Relaxed structures: Fm-3m Na2S(111) on P-3m1 Sm2O2Se(01-11)

7 cells of Na2S(111) on 4 of Sm2O2Se(01-11), with [1-21] along [2-1-10]; the film is strained by −1.0% and −3.7% in the plane and +1.6% along its normal. The learned potential PET-MAD placed the film on the substrate, for up to three pairs of terminations. DFT then relaxed up to 6 Å on each side of the interface, with the rest of the substrate held and the rest of the film rigid, and the same atoms of each slab alone.

The interface (70 Na, 48 O, 35 S, 24 Se and 48 Sm atoms), relaxed in r2SCAN+rVV10:
225
Lattice="7.8536 0 0 3.9268 15.439 0 0 0 50.4" pbc="T T F"
O 3.926 3.087 7.578
O 7.852 3.087 7.578
O 5.889 10.806 7.578
O 9.816 10.806 7.578
Se 1.964 7.395 7.997
Se 5.89 7.395 7.997
Se 3.927 15.115 7.997
Se 7.854 15.115 7.997
Sm 1.962 2.127 8.1
Sm 5.889 2.127 8.1
Sm 3.925 9.847 8.1
Sm 7.852 9.847 8.1
Sm 3.926 5.106 8.456
Sm 7.852 5.106 8.456
Sm 5.889 12.826 8.456
Sm 9.816 12.826 8.456
O 1.963 4.166 9.152
O 5.89 4.166 9.152
O 3.926 11.886 9.152
O 7.853 11.886 9.152
O 1.965 1.567 10.269
O 5.892 1.567 10.269
O 3.928 9.287 10.269
O 7.855 9.287 10.269
Sm 3.926 0.562 10.94
Sm 7.853 0.562 10.94
Sm 5.89 8.282 10.94
Sm 9.817 8.282 10.94
Se 3.925 5.965 11.155
Se 7.852 5.965 11.155
Se 5.889 13.685 11.155
Se 9.816 13.685 11.155
Sm 1.965 3.622 11.297
Sm 5.892 3.622 11.297
Sm 3.928 11.341 11.297
Sm 7.855 11.341 11.297
O 3.929 2.641 11.972
O 7.855 2.641 11.972
O 5.892 10.36 11.972
O 9.819 10.36 11.972
O 3.927 0.104 13.164
O 7.854 0.104 13.164
O 5.89 7.823 13.164
O 9.817 7.823 13.164
Sm 3.927 6.793 13.921
Sm 7.854 6.793 13.921
Sm 5.89 14.512 13.921
Sm 9.817 14.512 13.921
Se 1.963 4.494 14.056
Se 5.89 4.494 14.056
Se 3.927 12.214 14.056
Se 7.854 12.214 14.056
Sm 3.927 2.196 14.191
Sm 7.854 2.196 14.191
Sm 5.89 9.915 14.191
Sm 9.817 9.915 14.191
O 1.963 1.165 14.948
O 5.89 1.165 14.948
O 3.927 8.885 14.948
O 7.854 8.885 14.948
O 3.927 6.325 16.217
O 7.854 6.325 16.217
O 5.89 14.045 16.217
O 9.817 14.045 16.217
Sm 1.963 5.295 16.974
Sm 5.89 5.295 16.974
Sm 3.927 13.014 16.974
Sm 7.854 13.014 16.974
Se 3.927 2.996 17.109
Se 7.854 2.996 17.109
Se 5.89 10.716 17.109
Se 9.817 10.716 17.109
Sm 1.963 0.698 17.244
Sm 5.89 0.698 17.244
Sm 3.927 8.417 17.244
Sm 7.854 8.417 17.244
O 1.963 7.387 18.001
O 5.89 7.387 18.001
O 3.927 15.106 18.001
O 7.854 15.106 18.001
O 1.934 4.846 19.262
O 5.875 4.845 19.261
O 3.955 12.565 19.261
O 7.872 12.555 19.256
Sm 3.905 3.821 19.971
Sm 7.831 3.821 19.998
Sm 5.907 11.531 19.994
Sm 9.847 11.526 19.966
Se 1.958 1.501 20.13
Se 5.891 1.497 20.12
Se 7.857 9.218 20.122
Se 3.932 9.22 20.157
Sm 1.929 6.919 20.337
Sm 5.871 6.922 20.334
Sm 3.964 14.648 20.331
Sm 7.872 14.641 20.302
O 3.894 5.905 21.041
O 9.849 13.615 21.03
O 7.817 5.884 21.086
O 5.929 13.611 21.061
O 3.879 3.282 22.168
O 7.788 3.268 22.227
O 5.941 11.002 22.225
O 9.881 11.006 22.186
Sm 1.968 2.314 22.947
Sm 5.833 2.281 22.918
Sm 7.884 9.951 22.922
Sm 3.949 10.097 22.99
Sm 3.818 5.396 23.307
Sm 6.051 13.063 23.343
Sm 9.88 13.079 23.256
Se 7.903 15.43 23.266
Se 0.054 0.07 23.402
Sm 7.734 5.262 23.389
Se 5.843 7.746 23.354
Se 9.78 7.752 23.365
O 1.894 4.358 23.827
O 4.025 12.202 23.83
O 5.724 4.302 23.886
O 7.989 11.964 23.889
Na 8.851 6.807 26.041
Na 4.783 8.575 26.021
Na 0.577 1.985 26.119
Na 4.896 4.229 26.083
Na 8.423 11.126 26.061
Na 4.288 13.169 26.063
Na 8.414 15.354 26.062
S 3.261 2.137 26.822
S 7.439 4.427 26.816
S 3.216 10.843 26.832
S 3.516 6.432 26.912
S 6.953 13.219 26.878
S 7.318 8.852 26.981
S 10.948 15.334 27.133
Na 2.082 4.344 27.814
Na 6.082 6.562 27.892
Na 9.908 8.72 27.937
Na 5.8 10.952 27.881
Na 5.774 15.391 27.933
Na 5.853 2.154 27.971
Na 9.665 13.114 27.98
Na 3.282 2.135 29.729
Na 7.296 4.353 29.717
Na 3.371 6.519 29.731
Na 3.286 10.951 29.741
Na 7.146 13.177 29.741
Na 7.255 8.796 29.762
Na 11.107 15.354 29.84
S 5.898 2.167 30.737
S 1.999 4.341 30.716
S 5.943 6.551 30.725
S 9.856 8.738 30.736
S 5.883 10.968 30.729
S 9.791 13.141 30.746
S 5.892 15.385 30.746
Na 0.654 2.139 31.708
Na 4.58 4.345 31.708
Na 8.507 6.55 31.708
Na 4.58 8.756 31.708
Na 8.507 10.961 31.708
Na 4.58 13.167 31.708
Na 8.507 15.373 31.708
Na 5.917 2.139 33.565
Na 1.99 4.344 33.565
Na 5.917 6.55 33.565
Na 9.844 8.755 33.565
Na 5.917 10.961 33.565
Na 9.844 13.166 33.565
Na 5.917 15.372 33.565
S 0.668 2.139 34.536
S 4.595 4.345 34.536
S 8.522 6.551 34.536
S 4.595 8.756 34.536
S 8.522 10.962 34.536
S 4.595 13.167 34.536
S 8.522 15.373 34.536
Na 3.272 2.139 35.506
Na 7.198 4.345 35.506
Na 3.272 6.55 35.506
Na 7.198 8.756 35.506
Na 3.272 10.961 35.506
Na 7.198 13.167 35.506
Na 11.125 15.373 35.506
Na 0.681 2.139 37.363
Na 4.608 4.344 37.363
Na 8.535 6.55 37.363
Na 4.608 8.755 37.363
Na 8.535 10.961 37.363
Na 4.608 13.166 37.363
Na 8.535 15.372 37.363
S 3.286 2.139 38.334
S 7.213 4.345 38.334
S 3.286 6.551 38.334
S 7.213 8.756 38.334
S 3.286 10.962 38.334
S 7.213 13.167 38.334
S 11.14 15.373 38.334
Na 5.882 2.136 39.3
Na 1.956 4.342 39.3
Na 5.882 6.547 39.3
Na 9.809 8.753 39.3
Na 5.882 10.959 39.3
Na 9.809 13.164 39.3
Na 5.882 15.37 39.3
Na 3.309 2.145 41.14
Na 7.236 4.35 41.14
Na 3.309 6.556 41.14
Na 7.236 8.762 41.14
Na 3.309 10.967 41.14
Na 7.236 13.173 41.14
Na 11.163 15.378 41.14
S 5.912 2.142 42.147
S 1.985 4.348 42.147
S 5.912 6.553 42.147
S 9.839 8.759 42.147
S 5.912 10.964 42.147
S 9.839 13.17 42.147
S 5.912 15.376 42.147
Na 0.66 2.14 43.055
Na 4.587 4.346 43.055
Na 8.514 6.551 43.055
Na 4.587 8.757 43.055
Na 8.514 10.962 43.055
Na 4.587 13.168 43.055
Na 8.514 15.374 43.055

The strained slab of Fm-3m Na2S(111) alone (70 Na and 35 S atoms), relaxed in r2SCAN+rVV10:
105
Lattice="7.8536 0 0 3.9268 15.439 0 0 0 30.24" pbc="T T F"
Na 0.686 2.165 6.612
Na 4.612 4.367 6.614
Na 8.539 6.574 6.62
Na 4.613 8.781 6.611
Na 8.539 10.985 6.614
Na 4.615 13.191 6.611
Na 8.54 15.395 6.613
S 3.292 2.162 7.518
S 7.22 4.368 7.52
S 3.294 6.573 7.519
S 7.219 8.781 7.521
S 3.292 10.985 7.518
S 7.218 13.191 7.52
S 11.146 15.396 7.519
Na 5.898 2.161 8.525
Na 1.971 4.367 8.528
Na 5.897 6.574 8.527
Na 9.822 8.777 8.521
Na 5.897 10.985 8.527
Na 9.826 13.192 8.525
Na 5.896 15.395 8.525
Na 3.307 2.165 10.354
Na 7.234 4.371 10.353
Na 3.308 6.579 10.353
Na 7.234 8.785 10.353
Na 3.307 10.99 10.351
Na 7.234 13.195 10.352
Na 11.16 15.4 10.352
S 5.91 2.167 11.325
S 1.984 4.372 11.326
S 5.911 6.578 11.325
S 9.837 8.784 11.324
S 5.911 10.99 11.326
S 9.837 13.195 11.325
S 5.91 15.4 11.325
Na 0.659 2.167 12.282
Na 4.586 4.373 12.282
Na 8.512 6.579 12.282
Na 4.586 8.784 12.282
Na 8.512 10.99 12.282
Na 4.586 13.195 12.282
Na 8.512 15.401 12.282
Na 5.922 2.167 14.139
Na 1.995 4.372 14.139
Na 5.922 6.578 14.139
Na 9.849 8.783 14.139
Na 5.922 10.989 14.139
Na 9.849 13.194 14.139
Na 5.922 15.4 14.139
S 0.674 2.167 15.11
S 4.601 4.373 15.11
S 8.527 6.579 15.11
S 4.601 8.784 15.11
S 8.527 10.99 15.11
S 4.601 13.195 15.11
S 8.527 15.401 15.11
Na 3.277 2.167 16.08
Na 7.204 4.373 16.08
Na 3.277 6.579 16.08
Na 7.204 8.784 16.08
Na 3.277 10.99 16.08
Na 7.204 13.195 16.08
Na 11.13 15.401 16.08
Na 0.687 2.167 17.937
Na 4.613 4.372 17.937
Na 8.54 6.578 17.937
Na 4.613 8.783 17.937
Na 8.54 10.989 17.937
Na 4.613 13.194 17.937
Na 8.54 15.4 17.937
S 3.292 2.167 18.908
S 7.219 4.373 18.908
S 3.292 6.579 18.908
S 7.219 8.784 18.908
S 3.292 10.99 18.908
S 7.219 13.195 18.908
S 11.145 15.401 18.908
Na 5.888 2.164 19.874
Na 1.961 4.37 19.874
Na 5.888 6.576 19.874
Na 9.815 8.781 19.874
Na 5.888 10.987 19.874
Na 9.815 13.192 19.874
Na 5.888 15.398 19.874
Na 3.315 2.173 21.714
Na 7.242 4.378 21.714
Na 3.315 6.584 21.714
Na 7.242 8.79 21.714
Na 3.315 10.995 21.714
Na 7.242 13.201 21.714
Na 11.168 15.406 21.714
S 5.917 2.17 22.721
S 1.99 4.376 22.721
S 5.917 6.582 22.721
S 9.844 8.787 22.721
S 5.917 10.993 22.721
S 9.844 13.198 22.721
S 5.917 15.404 22.721
Na 0.666 2.168 23.629
Na 4.592 4.374 23.629
Na 8.519 6.579 23.629
Na 4.592 8.785 23.629
Na 8.519 10.991 23.629
Na 4.592 13.196 23.629
Na 8.519 15.402 23.629
